Relaxed surfaces of SrNa3Ag2Mg2Li4Te8 (C2/m)

Miller indices refer to the conventional cell with roughly a = 15.9 Å, b = 9.2 Å, c = 7.7 Å, beta = 90.1°. A slab's termination, or an adsorbate's site, needn't be the most stable one. Unless it was free, the lattice is the bulk crystal's, which may come from another functional.

A (401) slab (6 Ag, 12 Li, 6 Mg, 9 Na, 3 Sr and 24 Te atoms), relaxed in r2SCAN:
60
Lattice="9.2256 0 0 -4.6128 17.2649 0 0 0 24.5266" pbc="T T F"
Li 2.368 8.372 7.962
Li 6.858 8.372 7.962
Mg 4.613 16.971 8.228
Te 4.613 9.83 8.349
Te 2.294 1.156 8.388
Te 6.932 1.156 8.388
Te 0 9.664 8.417
Ag 0 16.925 8.461
Sr 4.613 3.499 8.791
Na -2.281 12.046 8.817
Na 2.281 12.046 8.817
Na 0 3.48 8.933
Te 2.263 5.788 8.925
Te 6.963 5.788 8.925
Te 0 14.258 8.976
Te 4.613 14.394 8.968
Ag 4.613 7.225 9.661
Mg 0 7.213 9.792
Li -2.249 15.659 9.771
Li 2.249 15.659 9.771
Mg 4.613 10.023 11.122
Li 2.334 1.428 11.229
Li 6.891 1.428 11.229
Ag 0 10.073 11.228
Te 0 2.805 12.034
Te 4.613 2.901 11.955
Te -2.349 11.457 12.01
Te 2.349 11.457 12.01
Na 2.306 5.19 12.263
Na 6.919 5.19 12.263
Sr 0 13.823 12.263
Na 4.613 13.823 12.263
Te 4.613 7.576 12.492
Te -2.349 16.189 12.517
Te 2.349 16.189 12.517
Te 0 7.48 12.571
Ag 4.613 0.308 13.299
Li -2.279 8.953 13.298
Li 2.279 8.953 13.298
Mg 0 0.357 13.405
Mg 4.613 3.168 14.734
Li -2.249 11.986 14.755
Li 2.249 11.986 14.755
Ag 0 3.156 14.866
Te 2.35 4.593 15.602
Te 6.876 4.593 15.602
Na 4.613 6.9 15.594
Te 4.613 13.251 15.558
Te 0 13.387 15.551
Sr 0 6.882 15.736
Na -2.281 15.6 15.71
Na 2.281 15.6 15.71
Te 4.613 0.716 16.11
Te -2.319 9.224 16.138
Te 2.319 9.224 16.138
Ag 0 10.72 16.065
Te 0 0.551 16.178
Mg 4.613 10.675 16.299
Li 2.245 2.009 16.564
Li 6.981 2.009 16.564

A (201) slab (4 Ag, 8 Li, 4 Mg, 6 Na, 2 Sr and 16 Te atoms), relaxed in r2SCAN:
40
Lattice="9.2256 0 0 -4.6128 10.9462 0 0 0 26.5245" pbc="T T F"
Te 0.034 5.799 8.14
Te 4.643 5.977 8.052
Na -2.186 7.798 8.053
Li 6.87 4.418 8.176
Li 2.405 4.515 8.184
Te 2.274 2.359 9.922
Te 6.965 2.345 9.957
Ag 4.634 3.969 10.125
Mg 0.001 3.98 10.25
Sr 4.618 0.184 10.61
Ag 0.017 7.207 10.605
Mg 4.534 7.152 10.563
Na -0.019 0.185 10.718
Te -2.372 8.819 10.957
Te 2.317 8.825 10.973
Te 4.576 5.279 12.662
Te -0.021 5.199 12.752
Li -2.305 6.783 12.936
Li 2.243 6.834 12.952
Na 2.29 2.926 13.252
Na 6.903 2.922 13.272
Li -2.305 10.011 13.588
Li 2.243 9.96 13.573
Te 4.592 0.649 13.773
Te -0.036 0.568 13.862
Te -2.372 7.975 15.568
Te 2.317 7.969 15.551
Na 4.594 5.663 15.807
Sr 0.005 5.664 15.914
Ag 0.017 9.587 15.919
Mg 4.534 9.642 15.961
Mg 4.614 1.868 16.275
Ag 0.021 1.879 16.4
Te 2.352 3.502 16.568
Te 6.887 3.488 16.602
Li 7.018 1.333 18.341
Li 2.257 1.43 18.348
Te 4.647 0.048 18.384
Na -2.186 8.996 18.471
Te 4.643 10.817 18.472

A (11-1) slab (4 Ag, 8 Li, 4 Mg, 6 Na, 2 Sr and 16 Te atoms), relaxed in r2SCAN with the first 10 atoms held:
40
Lattice="9.1103 0 0 -4.5626 11.1523 0 0 0 26.4572" pbc="T T F"
Te 4.619 5.936 12.704
Te 0.003 5.964 12.717
Ag 2.296 4.324 12.999
Li 6.868 4.283 13.015
Na -2.227 8.292 13.229
Na 2.328 8.292 13.229
Li 2.351 1.148 13.442
Ag 6.923 1.107 13.458
Te 4.653 10.62 13.74
Te 0.038 10.648 13.753
Na 2.219 3.468 7.941
Li -2.334 6.952 8.038
Te 4.647 5.255 8.146
Te -0.11 5.38 8.203
Ag 2.334 6.634 8.575
Te -2.269 8.943 9.901
Te 2.246 8.965 10.008
Mg -0.033 7.33 10.254
Li 4.585 7.296 10.261
Sr 9.105 0.006 10.595
Mg 4.612 4.025 10.649
Na 4.574 0.016 10.654
Li 0.009 4.012 10.663
Te 2.315 2.344 10.843
Te 6.854 2.361 10.91
Te 2.371 3.042 15.579
Te 6.913 3.076 15.582
Mg 4.703 1.392 15.832
Sr 0.072 5.399 15.85
Na 4.675 5.391 15.778
Li 0.009 1.388 15.854
Mg 4.68 9.234 16.198
Li 0.054 9.265 16.194
Te -2.196 7.62 16.508
Te 2.394 7.6 16.461
Ag 2.291 9.929 17.902
Te 4.558 0.126 18.324
Te -4.393 11.119 18.301
Li -2.145 9.547 18.4
Na 2.29 2.09 18.506

A (001) slab (4 Ag, 8 Li, 4 Mg, 6 Na, 2 Sr and 16 Te atoms), relaxed in r2SCAN:
40
Lattice="9.1103 0 0 -4.4391 7.9556 0 0 0 29.0417" pbc="T T F"
Li 2.323 1.32 7.763
Li 4.651 5.284 7.763
Mg 0.015 5.34 8.281
Ag 6.721 1.403 8.414
Te 0.053 2.654 8.563
Te 4.406 2.762 8.611
Te 2.379 6.616 8.563
Te -2.277 6.686 8.567
Sr 9.079 0.019 10.676
Na 4.389 0.172 10.654
Na 2.316 3.989 10.691
Na 6.659 4.039 10.654
Te 6.723 1.402 12.548
Te -0.06 5.384 12.593
Te 2.18 1.454 12.681
Te 4.464 5.344 12.681
Li -0.165 2.747 13.545
Li 2.191 6.761 13.545
Mg 4.504 2.705 13.638
Ag -2.357 6.733 13.603
Ag 6.702 1.414 15.438
Mg -0.159 5.442 15.404
Li 2.154 1.386 15.497
Li 4.511 5.4 15.497
Te -0.119 2.803 16.361
Te 4.405 2.763 16.448
Te 2.166 6.693 16.361
Te -2.377 6.745 16.494
Na 4.396 0.019 18.387
Sr 8.816 0.173 18.366
Na 6.796 4.108 18.387
Na 2.03 4.157 18.35
Te -0.061 5.385 20.431
Te 1.966 1.531 20.479
Te 6.623 1.461 20.475
Te 4.292 5.493 20.479
Ag -2.376 6.744 20.627
Mg 4.331 2.806 20.761
Li -0.305 2.863 21.279
Li 2.022 6.827 21.279
